Relaxed structures from a DFT study of one CO molecule in amorphous SiO2 with one OH group to six Si (modelled as Si36O75H6)

They can include metastable forms, forms that only their symmetry keeps from distorting, and reference structures, such as a clean host or a free molecule. Many lattices were held, and may come from another functional. Learned potentials proposed many of the starting structures, and made any amorphous part.

A cell of the film with one added CO (1 C, 6 H, 76 O and 36 Si atoms), relaxed in r2SCAN+rVV10:
119
Lattice="11.7475 0.0264 -0.0917 0.0264 11.8436 -0.0586 -0.0916 -0.0584 12.0127" pbc="T T T"
Si 2.779 6.461 0.088
Si 5.589 10.459 0.123
O 9.132 10.771 0.301
Si 9.979 7.435 0.361
O 1.946 7.811 0.433
O 9.591 5.884 0.46
O 0.494 9.987 0.465
O 1.992 5.146 0.563
Si 9.504 0.459 0.653
O 11.12 0.502 0.835
Si 10.012 4.352 0.766
O 4.247 6.655 0.75
O 4.945 9.251 0.969
O 5.972 11.751 1.004
Si 2.707 1.568 1.127
O 1.958 0.153 1.338
Si 0.542 11.296 1.403
O 11.421 4.345 1.537
O 1.75 2.754 1.629
O 8.873 3.638 1.674
Si 1.279 4.285 1.717
Si 4.777 7.839 1.724
O 10.437 8.029 1.784
O 4.078 1.566 1.97
O 8.894 1.012 2.055
O 6.616 2.249 2.11
Si 5.576 1.01 2.189
O 6.21 7.42 2.371
Si 8.182 2.413 2.494
O 7.394 9.704 2.735
O 3.628 8.018 2.856
O 0.322 10.882 2.947
O 1.722 4.965 3.107
H 7.78 10.421 3.266
Si 10.192 7.764 3.351
Si 7.186 8.239 3.38
O 5.692 0.273 3.626
O 8.615 7.514 3.626
O 11.015 6.446 3.778
O 8.332 2.621 4.099
Si 3.285 8.796 4.22
O 10.776 9.031 4.156
Si 0.335 9.964 4.273
O 4.159 10.137 4.284
O 1.703 9.071 4.35
O 2.243 2.874 4.593
Si 1.904 4.458 4.619
O 6.964 4.699 4.699
O 6.447 8.307 4.819
Si 4.831 11.518 4.767
O 4.927 2.699 4.943
C 8.698 11.545 4.857
H 5.293 3.596 4.95
O 9.651 4.632 5.046
O 3.539 0.608 5.209
Si 8.261 3.838 5.174
Si 10.914 5.6 5.15
O 3.152 5.186 5.335
H 6.661 5.438 5.257
Si 3.471 2.207 5.416
O 0.513 4.691 5.434
H 3.248 6.154 5.4
O 3.869 7.831 5.428
O 0.167 10.892 5.578
O 9.133 0.373 5.703
Si 5.419 7.885 5.975
O 5.826 11.279 6.024
O 10.745 6.667 6.347
O 5.875 6.414 6.489
O 8.118 3.469 6.761
H 0.222 3.336 6.937
O 3.076 2.496 6.971
O 5.513 8.934 7.178
Si 0.045 10.746 7.187
Si 6.169 10.407 7.346
O 11.372 2.908 7.456
O 5.043 4.124 7.459
O 7.76 10.22 7.505
O 1.161 9.668 7.612
O 10.349 10.22 7.559
O 0.325 0.324 7.916
Si 5.695 5.541 7.86
Si 10.17 6.713 7.859
Si 3.64 3.563 8.027
O 9.066 7.923 7.962
Si 8.334 4.209 8.202
O 9.566 5.247 8.183
O 2.319 7.423 8.22
Si 9.047 9.537 8.211
O 2.629 4.815 8.27
O 7.093 5.206 8.545
Si 0.061 1.754 8.61
Si 1.987 8.911 8.749
O 5.528 11.105 8.652
O 4.692 6.361 8.815
O 11.41 7 8.835
Si 3.071 6.214 8.954
O 3.425 9.602 8.96
O 3.128 0.332 9.304
O 8.45 3.1 9.377
O 1.341 2.19 9.499
O 3.879 2.842 9.453
Si 4.143 10.934 9.48
O 10.586 1.61 9.557
H 11.238 7.139 9.784
O 8.982 9.85 9.802
Si 2.808 1.752 9.994
O 1.209 8.987 10.165
Si 9.489 2.407 10.411
O 2.764 6.26 10.515
O 4.389 10.858 11.064
Si 8.352 9.678 11.281
O 6.766 9.9 11.275
O 8.854 1.317 11.439
O 10.121 3.564 11.352
O 11.165 7.676 11.398
O 2.941 1.713 11.582
Si 0.745 8.608 11.651
O 8.618 8.166 11.792

A cell of the film with one added CO (1 C, 6 H, 76 O and 36 Si atoms), relaxed in r2SCAN+rVV10:
119
Lattice="11.7475 0.0264 -0.0917 0.0264 11.8436 -0.0586 -0.0916 -0.0584 12.0127" pbc="T T T"
Si 2.79 6.472 0.087
Si 5.595 10.456 0.116
O 9.129 10.758 0.279
Si 9.993 7.43 0.373
O 1.96 7.825 0.419
O 9.609 5.88 0.518
O 0.498 9.99 0.46
O 1.987 5.168 0.564
Si 9.5 0.441 0.655
O 11.116 0.494 0.836
Si 10.019 4.342 0.811
O 4.254 6.686 0.757
O 4.943 9.289 1.014
O 6.013 11.751 0.988
Si 2.727 1.568 1.123
O 1.956 0.165 1.329
Si 0.545 11.296 1.402
O 1.798 2.771 1.63
O 11.442 4.323 1.562
O 8.897 3.617 1.735
Si 1.3 4.294 1.722
Si 4.767 7.862 1.747
O 10.454 8.059 1.779
O 4.095 1.531 1.977
O 8.893 0.979 2.061
Si 5.596 0.994 2.187
O 6.635 2.232 2.161
O 6.2 7.455 2.396
Si 8.212 2.375 2.539
O 7.492 9.767 2.836
O 3.606 8.021 2.871
O 0.342 10.877 2.947
O 1.746 4.986 3.107
H 6.994 10.554 3.106
Si 10.189 7.788 3.343
Si 7.184 8.286 3.396
O 5.719 0.177 3.595
O 8.606 7.541 3.583
O 10.993 6.453 3.761
O 8.365 2.559 4.148
Si 3.269 8.789 4.242
O 10.778 9.036 4.168
Si 0.326 9.978 4.284
O 4.155 10.123 4.299
O 1.694 9.077 4.383
O 2.249 2.889 4.586
Si 1.905 4.472 4.62
O 6.953 4.627 4.711
O 6.439 8.334 4.829
Si 4.821 11.51 4.768
O 4.942 2.679 4.9
H 5.369 3.551 4.917
O 9.636 4.639 5.035
Si 10.902 5.605 5.131
O 3.534 0.618 5.156
Si 8.276 3.801 5.193
H 6.666 5.398 5.232
Si 3.484 2.217 5.389
O 0.5 4.692 5.413
O 3.142 5.193 5.359
H 3.247 6.16 5.423
O 3.868 7.827 5.445
O 0.16 10.917 5.582
Si 5.422 7.889 5.984
O 5.801 11.294 6.033
O 10.742 6.669 6.331
O 5.893 6.417 6.479
O 8.149 3.458 6.784
H 0.215 3.33 6.947
O 3.107 2.491 6.951
O 5.519 8.94 7.186
Si 0.046 10.758 7.19
Si 6.171 10.419 7.344
O 5.063 4.122 7.448
O 11.372 2.911 7.479
O 7.761 10.251 7.49
O 1.161 9.67 7.605
O 10.348 10.241 7.562
Si 5.713 5.541 7.849
Si 10.163 6.733 7.839
O 0.332 0.328 7.935
O 9.05 7.936 7.918
Si 3.663 3.556 8.014
Si 8.356 4.215 8.216
O 9.58 5.264 8.189
O 2.32 7.415 8.225
Si 9.04 9.548 8.189
O 2.651 4.805 8.275
O 7.107 5.209 8.541
Si 0.07 1.758 8.632
Si 1.982 8.907 8.743
O 5.529 11.105 8.659
O 4.707 6.36 8.802
O 11.396 7.054 8.814
Si 3.087 6.21 8.952
O 3.423 9.595 8.96
O 3.126 0.324 9.305
O 3.905 2.823 9.436
O 8.473 3.108 9.39
O 1.36 2.201 9.504
Si 4.142 10.926 9.478
O 10.606 1.62 9.592
H 11.225 7.171 9.767
O 8.966 9.827 9.786
Si 2.825 1.749 9.992
O 1.203 8.99 10.158
Si 9.496 2.411 10.437
O 2.798 6.254 10.517
O 4.391 10.852 11.064
Si 8.353 9.655 11.269
O 6.761 9.862 11.277
O 8.849 1.314 11.45
O 10.113 3.564 11.39
O 11.175 7.664 11.4
O 2.97 1.705 11.58
O 6.507 4.287 11.595
Si 0.745 8.611 11.646
O 8.627 8.145 11.788
C 5.45 4.027 11.923

A cell of the film with one added CO (1 C, 6 H, 76 O and 36 Si atoms), relaxed in r2SCAN+rVV10:
119
Lattice="11.7475 0.0264 -0.0917 0.0264 11.8436 -0.0586 -0.0916 -0.0584 12.0127" pbc="T T T"
Si 2.793 6.472 0.069
Si 5.581 10.451 0.116
O 9.105 10.75 0.277
Si 9.987 7.425 0.368
O 1.948 7.811 0.423
O 0.497 9.985 0.447
O 2.006 5.146 0.515
O 9.604 5.874 0.524
Si 9.477 0.429 0.672
O 11.093 0.469 0.848
Si 10.036 4.343 0.834
O 4.249 6.679 0.756
O 4.921 9.29 1.016
O 6.005 11.749 0.983
Si 2.725 1.563 1.128
O 1.939 0.169 1.328
Si 0.536 11.283 1.399
O 1.8 2.774 1.624
O 11.465 4.355 1.571
Si 1.325 4.305 1.704
Si 4.753 7.86 1.747
O 8.92 3.609 1.762
O 10.442 8.065 1.773
O 4.089 1.523 1.99
O 8.869 0.963 2.079
Si 5.596 0.994 2.182
O 6.628 2.239 2.154
O 6.186 7.465 2.402
Si 8.202 2.372 2.547
O 7.482 9.779 2.828
O 3.597 8.016 2.877
O 0.354 10.837 2.942
O 1.813 5.013 3.066
H 6.987 10.568 3.101
Si 10.171 7.781 3.334
Si 7.173 8.301 3.393
O 5.729 0.176 3.591
O 11.366 1.829 3.555
O 8.588 7.548 3.575
O 10.95 6.431 3.739
O 8.344 2.553 4.161
Si 3.271 8.788 4.248
O 10.775 9.015 4.172
Si 0.327 9.949 4.285
O 4.134 10.139 4.287
O 1.693 9.055 4.408
O 2.31 2.939 4.565
Si 1.974 4.527 4.592
C 11.368 1.948 4.683
O 7.042 4.69 4.714
O 6.443 8.359 4.834
Si 4.816 11.516 4.758
O 4.99 2.692 4.923
H 5.376 3.581 4.934
O 3.543 0.646 5.133
O 9.739 4.533 5.057
Si 10.934 5.598 5.123
Si 8.312 3.801 5.205
O 3.232 5.227 5.313
H 6.741 5.442 5.256
Si 3.517 2.242 5.389
O 0.58 4.782 5.371
H 3.317 6.194 5.415
O 3.887 7.844 5.455
O 0.148 10.909 5.573
Si 5.44 7.898 5.995
O 5.782 11.294 6.032
O 10.707 6.666 6.309
O 5.921 6.425 6.483
H 11.494 2.753 6.592
O 8.164 3.46 6.797
O 3.126 2.493 6.948
O 5.533 8.943 7.202
Si 0.034 10.758 7.186
Si 6.167 10.429 7.346
O 11.389 2.929 7.541
O 5.061 4.131 7.453
O 7.76 10.274 7.481
O 1.156 9.685 7.605
O 10.339 10.238 7.56
Si 10.15 6.742 7.824
O 0.306 0.339 7.916
Si 5.719 5.546 7.851
O 9.028 7.941 7.9
Si 3.654 3.569 8.013
Si 8.363 4.216 8.233
O 9.574 5.279 8.206
O 2.32 7.431 8.202
Si 9.026 9.55 8.183
O 2.652 4.826 8.258
O 7.102 5.195 8.558
Si 0.051 1.741 8.672
Si 1.981 8.915 8.736
O 5.529 11.116 8.661
O 4.709 6.384 8.783
O 11.386 7.093 8.785
Si 3.09 6.228 8.932
O 3.418 9.611 8.947
O 3.13 0.339 9.305
O 3.877 2.849 9.443
O 8.492 3.114 9.412
Si 4.139 10.937 9.476
O 1.337 2.175 9.553
O 10.608 1.584 9.656
H 11.22 7.187 9.741
O 8.948 9.823 9.781
Si 2.821 1.757 10.005
O 1.208 8.982 10.156
Si 9.496 2.402 10.471
O 2.804 6.289 10.497
O 4.381 10.85 11.062
Si 8.336 9.646 11.265
O 6.743 9.845 11.278
O 10.125 3.552 11.419
O 11.168 7.657 11.393
O 8.823 1.32 11.481
O 2.998 1.708 11.592
Si 0.741 8.601 11.64
O 8.62 8.136 11.779

A cell of the film with one added CO (1 C, 6 H, 76 O and 36 Si atoms), relaxed in r2SCAN+rVV10:
119
Lattice="11.7475 0.0264 -0.0917 0.0264 11.8436 -0.0586 -0.0916 -0.0584 12.0127" pbc="T T T"
Si 2.785 6.479 0.111
Si 5.586 10.459 0.143
O 9.124 10.764 0.302
Si 9.988 7.436 0.402
O 1.966 7.84 0.437
O 0.496 9.999 0.487
O 1.97 5.185 0.592
O 9.605 5.887 0.552
Si 9.497 0.446 0.683
Si 10.013 4.349 0.846
O 4.249 6.686 0.784
O 11.113 0.501 0.862
O 4.935 9.293 1.044
O 6.002 11.756 1.012
Si 2.722 1.578 1.146
O 1.952 0.176 1.361
Si 0.542 11.305 1.43
O 11.434 4.327 1.599
O 1.794 2.783 1.65
O 8.893 3.622 1.77
Si 1.293 4.304 1.75
Si 4.758 7.865 1.775
O 10.443 8.07 1.809
O 4.093 1.547 1.997
O 8.892 0.982 2.09
Si 5.589 1 2.212
O 6.633 2.233 2.192
O 6.19 7.459 2.426
Si 8.21 2.377 2.571
O 3.595 8.02 2.896
O 7.479 9.774 2.861
O 0.338 10.883 2.974
O 1.743 4.994 3.135
H 6.98 10.56 3.133
Si 10.179 7.798 3.372
Si 7.174 8.294 3.424
O 5.705 0.178 3.618
O 8.595 7.55 3.613
O 10.983 6.464 3.791
O 8.364 2.559 4.18
O 10.766 9.047 4.197
Si 3.257 8.788 4.267
Si 0.318 9.984 4.312
O 4.14 10.124 4.322
O 1.681 9.077 4.41
O 2.233 2.892 4.61
Si 1.893 4.476 4.647
O 6.941 4.62 4.741
Si 4.805 11.511 4.79
O 4.927 2.679 4.918
H 5.357 3.549 4.94
O 6.429 8.343 4.857
O 9.622 4.65 5.064
O 3.517 0.62 5.175
Si 8.268 3.802 5.223
Si 10.891 5.613 5.16
H 6.655 5.395 5.258
Si 3.469 2.218 5.41
O 0.487 4.697 5.437
O 3.13 5.193 5.391
H 3.238 6.16 5.451
O 3.859 7.827 5.47
O 0.154 10.925 5.609
Si 5.412 7.892 6.01
O 5.782 11.296 6.058
O 10.734 6.674 6.363
O 5.889 6.42 6.503
O 8.143 3.459 6.814
O 3.097 2.493 6.973
H 0.202 3.328 6.968
O 5.507 8.941 7.213
Si 0.035 10.761 7.216
Si 6.158 10.421 7.368
O 11.36 2.909 7.501
O 5.054 4.125 7.466
O 7.749 10.253 7.508
O 1.148 9.669 7.628
O 10.335 10.245 7.583
Si 5.704 5.543 7.871
Si 10.153 6.739 7.87
O 9.039 7.941 7.947
O 0.322 0.328 7.968
Si 3.655 3.557 8.035
Si 8.347 4.217 8.246
O 9.567 5.271 8.22
Si 9.027 9.554 8.212
O 2.644 4.805 8.3
O 2.307 7.415 8.253
O 7.093 5.205 8.572
Si 0.065 1.762 8.658
O 5.52 11.105 8.685
O 4.697 6.363 8.822
O 11.384 7.059 8.847
Si 1.97 8.909 8.767
Si 3.078 6.21 8.976
O 3.412 9.597 8.98
O 3.117 0.324 9.331
O 8.468 3.113 9.422
O 1.359 2.208 9.521
O 3.904 2.821 9.454
Si 4.132 10.926 9.503
O 10.607 1.631 9.626
H 11.215 7.176 9.8
O 8.953 9.839 9.808
Si 2.822 1.753 10.014
O 1.191 8.999 10.181
Si 9.493 2.419 10.469
O 2.796 6.252 10.542
O 4.381 10.847 11.089
Si 8.346 9.662 11.294
O 6.754 9.865 11.307
O 10.107 3.572 11.424
O 11.174 7.668 11.434
O 8.844 1.321 11.48
O 2.961 1.71 11.602
O 6.589 4.411 11.709
Si 0.742 8.62 11.672
O 8.626 8.152 11.808
C 5.52 4.093 11.928

A cell of the film with one added CO (1 C, 6 H, 76 O and 36 Si atoms), relaxed in r2SCAN+rVV10:
119
Lattice="11.7475 0.0264 -0.0917 0.0264 11.8436 -0.0586 -0.0916 -0.0584 12.0127" pbc="T T T"
Si 2.96 6.493 0.137
Si 5.683 10.459 0.12
O 9.175 10.724 0.246
Si 10.057 7.422 0.409
O 2.104 7.836 0.439
O 0.564 9.949 0.512
O 9.626 5.893 0.633
Si 9.535 0.405 0.654
O 4.452 6.755 0.708
O 11.153 0.456 0.835
O 2.251 5.211 0.768
Si 10.059 4.357 0.898
O 6.147 11.774 0.939
Si 2.744 1.571 1.097
O 5.037 9.361 1.105
O 1.991 0.17 1.363
Si 0.59 11.278 1.423
O 11.555 4.365 1.484
O 1.886 2.788 1.699
O 4.181 1.534 1.83
Si 1.402 4.317 1.794
Si 4.9 7.895 1.764
O 10.45 8.108 1.81
O 9.013 3.614 1.89
Si 5.666 1.002 2.133
O 8.944 0.953 2.066
O 6.708 2.237 2.168
O 6.335 7.499 2.402
Si 8.275 2.341 2.592
O 3.72 7.959 2.88
O 7.621 9.807 2.925
O 0.388 10.877 2.972
H 7.07 10.581 3.121
O 1.709 4.981 3.225
Si 10.239 7.794 3.374
Si 7.273 8.322 3.446
O 5.724 0.169 3.538
O 8.669 7.551 3.674
O 11.031 6.438 3.758
O 8.384 2.486 4.213
Si 3.332 8.75 4.228
O 10.85 9.024 4.202
O 1.752 9.025 4.341
Si 0.401 9.954 4.291
O 4.182 10.106 4.269
O 2.185 2.889 4.696
Si 1.872 4.476 4.735
O 6.958 4.568 4.722
Si 4.82 11.511 4.713
O 4.903 2.704 4.772
O 6.468 8.353 4.843
H 5.391 3.541 4.853
O 9.641 4.617 4.996
O 3.527 0.623 5.064
Si 10.876 5.617 5.143
Si 8.296 3.769 5.21
H 6.686 5.358 5.224
Si 3.495 2.211 5.365
O 0.471 4.726 5.529
O 3.12 5.187 5.468
H 3.255 6.152 5.486
O 3.913 7.815 5.461
O 0.268 10.877 5.601
Si 5.468 7.885 5.999
O 5.767 11.321 6.009
O 10.625 6.71 6.298
O 5.95 6.41 6.484
O 8.194 3.489 6.812
H 0.096 3.293 6.907
O 3.248 2.435 6.953
O 5.561 8.95 7.187
Si 0.046 10.672 7.191
Si 6.166 10.451 7.316
O 11.281 2.842 7.443
O 10.342 10.091 7.448
O 7.763 10.351 7.449
O 5.144 4.107 7.482
O 1.202 9.648 7.657
Si 10.042 6.82 7.802
O 8.83 7.932 7.81
Si 5.767 5.545 7.861
O 0.186 0.246 7.969
Si 3.762 3.491 8.041
Si 8.99 9.535 8.118
Si 8.403 4.237 8.246
O 9.616 5.314 8.239
O 2.747 4.733 8.343
O 2.278 7.329 8.304
Si 0.048 1.715 8.595
O 7.152 5.226 8.582
O 5.518 11.096 8.647
O 11.195 7.426 8.739
O 4.745 6.384 8.781
Si 1.998 8.85 8.788
Si 3.144 6.164 8.992
O 3.472 9.483 9.005
O 3.096 0.2 9.337
O 1.452 2.135 9.261
O 3.987 2.698 9.434
O 8.518 3.101 9.392
Si 4.163 10.844 9.497
O 10.708 1.7 9.695
H 11.209 7.24 9.691
O 8.976 9.82 9.719
Si 2.832 1.67 9.932
C 0.374 4.904 10.1
O 1.238 8.966 10.207
Si 9.504 2.411 10.479
O 2.901 6.187 10.571
O 0.756 4.099 10.802
O 4.454 10.816 11.078
Si 8.412 9.626 11.221
O 6.814 9.799 11.275
O 8.872 1.267 11.445
O 2.826 1.712 11.527
O 9.981 3.581 11.474
O 11.297 7.571 11.492
O 8.74 8.12 11.711
Si 0.829 8.571 11.702

A cell of the film with one added CO (1 C, 6 H, 76 O and 36 Si atoms), relaxed in r2SCAN+rVV10:
119
Lattice="11.7475 0.0264 -0.0917 0.0264 11.8436 -0.0586 -0.0916 -0.0584 12.0127" pbc="T T T"
Si 2.735 6.473 0.068
Si 5.536 10.461 0.103
O 9.077 10.752 0.262
Si 9.928 7.424 0.358
O 1.897 7.82 0.408
O 0.445 9.991 0.442
O 1.946 5.162 0.547
O 9.547 5.873 0.501
Si 9.446 0.435 0.644
O 4.201 6.696 0.73
O 11.063 0.491 0.826
Si 9.97 4.339 0.803
O 4.884 9.3 1.009
O 5.956 11.759 0.969
Si 2.671 1.567 1.11
O 1.903 0.163 1.324
Si 0.492 11.293 1.39
O 1.737 2.769 1.613
O 11.393 4.337 1.551
O 8.855 3.608 1.732
Si 1.252 4.295 1.707
Si 4.708 7.867 1.731
O 10.387 8.053 1.766
O 4.042 1.54 1.961
O 8.838 0.969 2.051
Si 5.54 0.996 2.174
O 6.585 2.23 2.16
O 6.138 7.458 2.382
Si 8.164 2.367 2.534
O 7.437 9.767 2.828
O 3.543 8.015 2.852
O 0.288 10.866 2.932
O 1.703 4.985 3.091
H 6.934 10.553 3.094
Si 10.125 7.784 3.33
Si 7.124 8.286 3.384
O 5.653 0.169 3.577
O 8.542 7.536 3.572
O 10.93 6.449 3.748
O 8.319 2.549 4.143
Si 3.206 8.779 4.226
O 10.714 9.032 4.154
Si 0.266 9.969 4.271
O 4.087 10.116 4.285
O 1.63 9.063 4.371
O 2.189 2.884 4.57
Si 1.849 4.468 4.605
O 6.896 4.61 4.706
O 6.378 8.332 4.817
Si 4.754 11.503 4.751
O 4.881 2.668 4.888
H 5.31 3.539 4.91
O 9.576 4.638 5.031
O 3.468 0.612 5.14
Si 10.844 5.602 5.119
Si 8.222 3.791 5.188
H 6.609 5.385 5.223
Si 3.421 2.209 5.376
O 0.441 4.687 5.392
O 3.082 5.185 5.352
H 3.191 6.153 5.41
O 3.809 7.816 5.426
O 0.1 10.912 5.566
Si 5.361 7.883 5.97
O 5.734 11.287 6.016
O 10.691 6.665 6.32
O 5.834 6.411 6.465
O 8.096 3.447 6.779
O 3.043 2.486 6.938
H 0.156 3.322 6.929
O 5.453 8.934 7.172
Si -0.016 10.756 7.174
Si 6.107 10.412 7.327
O 5 4.117 7.431
O 11.313 2.911 7.466
O 7.698 10.245 7.47
O 10.284 10.244 7.547
O 1.096 9.666 7.592
Si 5.652 5.534 7.834
Si 10.106 6.732 7.826
O 0.274 0.327 7.917
O 8.993 7.935 7.9
Si 3.6 3.552 7.999
Si 8.298 4.211 8.208
O 9.517 5.265 8.177
O 2.261 7.413 8.203
Si 8.977 9.546 8.172
O 2.588 4.8 8.261
O 7.044 5.199 8.529
Si 0.012 1.755 8.617
O 5.469 11.099 8.643
Si 1.92 8.902 8.727
O 4.645 6.354 8.786
O 11.337 7.051 8.803
Si 3.024 6.207 8.934
O 3.359 9.593 8.944
O 3.067 0.322 9.289
O 3.845 2.821 9.421
O 8.419 3.113 9.389
O 1.301 2.196 9.491
Si 4.081 10.923 9.463
O 10.547 1.616 9.576
H 11.165 7.168 9.756
O 8.902 9.824 9.769
Si 2.767 1.746 9.978
O 1.143 8.98 10.144
Si 9.444 2.408 10.43
O 2.734 6.259 10.498
O 4.331 10.848 11.048
Si 8.293 9.652 11.254
O 6.702 9.863 11.268
O 8.795 1.31 11.441
O 10.069 3.554 11.385
O 11.112 7.662 11.388
O 2.912 1.7 11.566
O 6.505 4.369 11.646
Si 0.684 8.607 11.632
O 8.564 8.14 11.77
C 5.449 4.064 11.935

A cell of the film with one added CO (1 C, 6 H, 76 O and 36 Si atoms), relaxed in r2SCAN+rVV10:
119
Lattice="12.1212 -0.1404 -0.359 -0.1419 11.7578 -0.3131 -0.3611 -0.3112 11.8695" pbc="T T T"
O 7.936 0.964 -0.229
O 9.265 9.58 -0.203
O 0.431 0.038 0.036
Si 1.938 0.598 0.189
Si 7.62 4.332 0.207
O 10.491 1.368 0.298
O 8.816 3.326 0.606
O 7.949 5.861 0.578
Si 8.983 1.72 0.743
O 1.767 2.118 0.7
Si 2.227 3.655 0.765
O 6.286 3.77 0.91
O 2.556 11.382 0.931
O 3.474 7.619 1.161
O 3.723 3.608 1.347
Si 9.755 9.252 1.301
O 11.37 9.26 1.325
O 1.284 4.589 1.689
O 9.362 7.751 1.754
Si 5.111 4.15 1.931
Si 8.038 6.836 1.87
O 6.822 7.922 1.894
O 5.042 5.746 2.075
O 8.797 1.212 2.259
O 0.45 7.071 2.281
O 9.129 10.357 2.293
Si 2.116 10.958 2.444
Si 3.976 6.88 2.506
O 1.643 9.417 2.605
Si 0.237 8.621 2.696
Si 1.213 5.748 2.82
O 5.774 10.197 2.789
O 1.037 0.186 3.135
O 8.067 5.838 3.14
Si 6.144 8.671 3.154
Si 9.272 0.063 3.308
O 5.446 3.475 3.342
O 2.716 6.2 3.255
O 3.354 11.13 3.443
O 4.747 7.899 3.497
O 10.774 0.349 3.839
O 5.629 0.905 3.823
O 11.692 8.551 3.811
Si 4.922 11.16 3.777
O 0.348 2.549 4.078
O 0.427 5.175 4.103
H 7.957 6.107 4.06
Si 0.187 0.954 4.258
O 3.329 2.27 4.26
Si 4.952 2.304 4.307
O 7.164 8.647 4.401
H 7.461 0.601 4.45
O 8.267 0.072 4.573
H 2.865 1.815 4.977
Si 0.235 3.864 5.013
O 10.87 3.688 5.317
Si 11.185 8.686 5.327
O 5.043 10.725 5.329
O 9.586 8.985 5.408
O 0.836 0.586 5.704
Si 8.043 8.623 5.742
O 5.498 2.56 5.799
H 5.901 10.614 5.767
O 11.529 7.316 6.117
C 2.788 8.393 6.104
O 1.356 3.895 6.185
O 7.945 7.098 6.283
O 4.601 4.939 6.354
O -0.133 10.024 6.396
O 3.512 7.771 6.721
Si 0.375 11.503 6.735
Si 10.395 4.021 6.826
O 7.366 9.645 6.828
O 8.947 4.735 6.861
H 4.484 5.723 6.901
Si 4.817 3.452 6.95
O 3.387 2.752 7.36
O 11.531 5.025 7.437
O 11.464 0.329 7.538
Si 8.487 6.17 7.498
Si 1.952 3.476 7.625
Si 11.365 6.625 7.574
O 10.381 2.704 7.754
O 1.88 -0.233 7.925
O 9.843 6.861 8.091
O 5.832 3.424 8.2
Si 11.556 1.746 8.311
O 0.9 2.513 8.382
Si 7.201 9.774 8.448
O 2.303 4.708 8.636
O 7.319 6.053 8.585
O 3.521 10.184 8.932
O 7.078 11.342 8.894
O 0.328 7.322 8.975
O 5.852 9.039 8.99
O 8.492 9.046 9.096
Si 2.092 10.906 9.057
H 7.324 5.368 9.274
O 0.903 9.856 9.363
Si 5.661 3.191 9.776
O 11.356 1.514 9.891
Si 4.681 9.664 9.933
O 9.874 11.016 9.91
O 5.694 1.613 10.103
Si 0.36 8.517 10.068
O 4.275 3.865 10.248
Si 2.887 4.696 10.15
O 10.957 8.602 10.186
Si 9.585 9.453 10.212
Si 6.499 0.273 10.509
O 6.938 3.948 10.473
O 2.291 0.224 10.595
O 3.152 6.212 10.608
O 5.312 10.92 10.755
Si 10.918 0.374 10.948
O 4.036 8.618 10.966
O 1.836 3.982 11.147
O 1.399 8.103 11.239
Si 2.919 7.562 11.458

A cell of the film with one added CO (1 C, 6 H, 76 O and 36 Si atoms), relaxed in r2SCAN+rVV10:
119
Lattice="12.1212 -0.1404 -0.359 -0.1419 11.7578 -0.3131 -0.3611 -0.3112 11.8695" pbc="T T T"
O 7.95 0.922 -0.18
O 9.271 9.634 -0.201
O 0.411 0.046 0.016
Si 1.923 0.583 0.195
Si 7.613 4.342 0.199
O 10.499 1.412 0.266
O 8.8 3.331 0.608
O 7.941 5.876 0.562
O 1.769 2.091 0.745
Si 8.996 1.728 0.751
Si 2.227 3.63 0.765
O 6.284 3.792 0.918
O 2.524 11.339 0.923
O 3.441 7.659 1.174
O 3.728 3.61 1.337
Si 9.757 9.278 1.298
O 11.373 9.276 1.33
O 1.291 4.592 1.668
O 9.358 7.769 1.717
Si 5.101 4.183 1.923
Si 8.031 6.859 1.85
O 6.821 7.95 1.892
O 5.024 5.781 2.039
O 8.851 1.238 2.277
O 0.445 7.076 2.263
O 9.131 10.37 2.305
Si 3.96 6.906 2.503
Si 2.105 10.95 2.452
Si 0.224 8.617 2.703
O 1.63 9.415 2.657
Si 1.21 5.751 2.797
O 5.773 10.226 2.788
O 1.027 0.184 3.132
O 8.07 5.863 3.122
O 2.709 6.201 3.246
Si 6.134 8.696 3.151
Si 9.284 0.074 3.325
O 5.425 3.542 3.351
O 3.354 11.151 3.431
O 4.742 7.919 3.49
O 5.61 0.958 3.775
O 11.656 8.52 3.811
Si 4.923 11.209 3.759
O 10.781 0.338 3.881
H 7.984 6.144 4.041
O 0.349 2.544 4.078
O 0.402 5.174 4.063
Si 0.195 0.95 4.268
O 3.314 2.307 4.253
Si 4.937 2.348 4.293
H 7.472 0.655 4.447
O 7.15 8.673 4.403
O 8.256 0.095 4.572
H 2.859 1.878 4.991
Si 0.226 3.875 4.989
O 10.861 3.694 5.289
Si 11.16 8.689 5.327
O 5.055 10.818 5.32
O 9.57 9.032 5.416
O 0.858 0.579 5.706
Si 8.029 8.653 5.744
O 5.495 2.599 5.779
H 5.913 10.704 5.754
O 11.449 7.313 6.128
O 1.346 3.939 6.158
O 7.941 7.117 6.269
O -0.101 10.003 6.375
O 4.707 5.006 6.697
Si 0.387 11.489 6.731
Si 10.376 4.01 6.796
O 8.929 4.73 6.807
O 7.352 9.662 6.841
Si 4.859 3.423 7.006
H 5.332 5.611 7.122
O 3.376 2.797 7.311
O 11.494 5.017 7.436
O 11.459 0.303 7.522
Si 8.46 6.15 7.464
Si 1.937 3.504 7.596
Si 11.318 6.615 7.582
O 1.74 11.519 7.621
O 10.363 2.682 7.708
O 9.792 6.823 8.122
O 5.879 3.181 8.229
Si 11.549 1.737 8.269
O 0.885 2.502 8.309
O 7.225 5.974 8.478
Si 7.182 9.781 8.46
O 2.238 4.705 8.648
O 7.04 11.342 8.932
O 0.282 7.322 8.971
O 5.846 9.018 8.995
O 3.541 10.21 8.952
O 8.479 9.057 9.103
Si 2.099 10.905 9.067
H 7.272 5.33 9.209
O 0.92 9.842 9.369
Si 5.649 3.12 9.813
O 11.365 1.531 9.857
Si 4.677 9.635 9.947
O 9.861 11.047 9.882
Si 2.86 4.662 10.141
Si 0.342 8.514 10.065
O 4.265 3.855 10.184
O 10.942 8.627 10.177
Si 9.578 9.487 10.205
O 5.645 1.572 10.261
O 6.913 3.932 10.471
O 2.282 0.226 10.604
Si 6.485 0.232 10.584
C 10.201 4.891 10.554
O 3.11 6.159 10.664
O 5.328 10.847 10.821
Si 10.914 0.399 10.919
O 4.006 8.568 10.934
O 11.168 5.322 10.966
O 1.833 3.896 11.125
O 1.366 8.079 11.238
Si 2.883 7.538 11.464
